Relaxed crystal structures

HgTiO3 (R-3c), relaxed in r2SCANh:
{"group": "R-3c", "cell": {"a": 5.365, "c": 13.598}, "sites": [["Hg", "6a", 0, 0, 0.25], ["Ti", "6b", 0, 0, 0], ["O", "18e", 0.4165, 0, 0.25]]}

TiO2 (I4/m), relaxed in r2SCANh:
{"group": "I4/m", "cell": {"a": 10.161, "c": 2.954}, "sites": [["Ti", "8h", 0.3579, 0.1743, 0], ["O", "8h", 0.1564, 0.2094, 0], ["O", "8h", 0.5416, 0.1631, 0]]}

TiO2 (Pnma), relaxed in r2SCANh:
{"group": "Pnma", "cell": {"a": 5.832, "b": 3.714, "c": 9.003}, "sites": [["Ti", "4c", 0.0077, 0.25, 0.1357], ["O", "4c", 1.0343, 0.25, 0.9169], ["O", "4c", 0.2765, 0.25, 0.2253]]}

TiO2 (C2/m), relaxed in r2SCANh:
{"group": "C2/m", "cell": {"a": 12.178, "b": 3.708, "c": 11.772, "beta": 112.72}, "sites": [["Ti", "4i", 0.2748, 0, 0.1265], ["Ti", "4i", 0.9771, 0, 0.1209], ["Ti", "4i", 0.2224, 0, 0.3887], ["O", "4i", 0.3049, 0, 0.2846], ["O", "4i", 0.0721, 0, 0.288], ["O", "4i", 0.7936, 0, 0.0898], ["O", "4i", 0.1049, 0, 0.0701], ["O", "4i", 0.4384, 0, 0.1244], ["O", "4i", 0.2428, 0, 0.5641]]}

TiO2 (C2), relaxed in r2SCANh:
{"group": "C2", "cell": {"a": 12.124, "b": 3.748, "c": 9.333, "beta": 114.84}, "sites": [["Ti", "4c", 0.2813, 0, 0.1573], ["Ti", "4c", 0.9804, 0.0055, 0.1534], ["Ti", "2b", 0, 0.714, 0.5], ["O", "4c", 0.3524, 0.0135, 0.3657], ["O", "4c", 0.0359, 0.9954, 0.3699], ["O", "4c", 0.7954, 0.0016, 0.1099], ["O", "4c", 0.1124, 0, 0.1035], ["O", "4c", 0.4427, -0.0005, 0.1407]]}

TiO2 (Cmce), relaxed in r2SCANh:
{"group": "Cmce", "cell": {"a": 3.737, "b": 12.13, "c": 21.66}, "sites": [["Ti", "8f", 0, 0.2288, 0.0623], ["Ti", "8f", 0, 0.9325, 0.0615], ["Ti", "8f", 0, 0.0803, 0.1934], ["O", "8f", 0, 0.2007, 0.1427], ["O", "8f", 0, 0.9624, 0.1443], ["O", "8f", 0, 0.7596, 0.0448], ["O", "8f", 0, 0.0793, 0.0355], ["O", "8f", 0, 0.3922, 0.0615], ["O", "8f", 0, 0.082, 0.2849]]}

TiO2 (C2/m), relaxed in r2SCANh:
{"group": "C2/m", "cell": {"a": 15.208, "b": 3.711, "c": 15.257, "beta": 116.73}, "sites": [["Ti", "4i", 0.1041, 0, 0.9965], ["Ti", "4i", 0.1282, 0, 0.219], ["Ti", "4i", 0.1619, 0, 0.4274], ["Ti", "4i", 0.1971, 0, 0.637], ["Ti", "4i", 0.2337, 0, 0.8502], ["O", "4i", 0.0296, 0, 0.0916], ["O", "4i", 0.223, 0, 0.1399], ["O", "4i", 0.2596, 0, 0.3526], ["O", "4i", 0.2952, 0, 0.5618], ["O", "4i", 0.3311, 0, 0.7707], ["O", "4i", 0.0704, 0, 0.2979], ["O", "4i", 0.1053, 0, 0.5077], ["O", "4i", 0.1433, 0, 0.7189], ["O", "4i", 0.3684, 0, 0.9727], ["O", "4i", 0.1584, 0, 0.9117]]}

TiO2 (C2/m), relaxed in r2SCAN:
{"group": "C2/m", "cell": {"a": 15.255, "b": 3.718, "c": 27.305, "beta": 114.08}, "sites": [["Ti", "4i", 0.1053, 0, 0.998], ["Ti", "4i", 0.1162, 0, 0.1191], ["Ti", "4i", 0.1342, 0, 0.2318], ["Ti", "4i", 0.1511, 0, 0.3446], ["Ti", "4i", 0.167, 0, 0.4577], ["Ti", "4i", 0.1828, 0, 0.571], ["Ti", "4i", 0.1992, 0, 0.6849], ["Ti", "4i", 0.2179, 0, 0.7996], ["Ti", "4i", 0.2403, 0, 0.9165], ["O", "4i", 0.0244, 0, 0.0497], ["O", "4i", 0.2162, 0, 0.0773], ["O", "4i", 0.2389, 0, 0.1939], ["O", "4i", 0.2573, 0, 0.3079], ["O", "4i", 0.274, 0, 0.4215], ["O", "4i", 0.2899, 0, 0.5348], ["O", "4i", 0.3061, 0, 0.648], ["O", "4i", 0.3236, 0, 0.7612], ["O", "4i", 0.3437, 0, 0.8745], ["O", "4i", 0.0512, 0, 0.1609], ["O", "4i", 0.0689, 0, 0.2738], ["O", "4i", 0.0857, 0, 0.3868], ["O", "4i", 0.1018, 0, 0.5], ["O", "4i", 0.1182, 0, 0.6137], ["O", "4i", 0.1361, 0, 0.7282], ["O", "4i", 0.1586, 0, 0.8442], ["O", "4i", 0.3684, 0, 0.9849], ["O", "4i", 0.1618, 0, 0.9504]]}

TiO2 (Pnma), relaxed in r2SCANh:
{"group": "Pbnm", "cell": {"a": 4.869, "b": 9.382, "c": 2.954}, "sites": [["Ti", "4c", 0.083, 0.1367, 0.25], ["O", "4c", 0.1245, 0.7652, 0.25], ["O", "4c", 0.7938, 0.9728, 0.25]]}

TiO2 (C2), relaxed in r2SCAN:
{"group": "C2", "cell": {"a": 11.841, "b": 3.673, "c": 20.05, "beta": 86.32}, "sites": [["Ti", "4c", 0.2182, 0, 0.0751], ["Ti", "4c", 0.9245, -0.0002, 0.0675], ["Ti", "4c", 0.0483, -0.0013, 0.2171], ["Ti", "4c", 0.0012, 0.5277, 0.339], ["Ti", "4c", 0.2412, 0.7707, 0.4389], ["O", "4c", 0.1813, 0.0008, 0.1614], ["O", "4c", 0.9428, -0.001, 0.1593], ["O", "4c", 0.7522, -0.0001, 0.0535], ["O", "4c", 0.0764, -0.0003, 0.038], ["O", "4c", 0.3866, -0.0003, 0.069], ["O", "4c", -0.023, 0.0025, 0.3092], ["O", "4c", 0.0668, 0.4999, 0.2455], ["O", "4c", 0.1183, 0.6399, 0.386], ["O", "4c", 0.3642, 0.9168, 0.3905], ["O", "4c", 0.2974, 0.7311, 0.528]]}
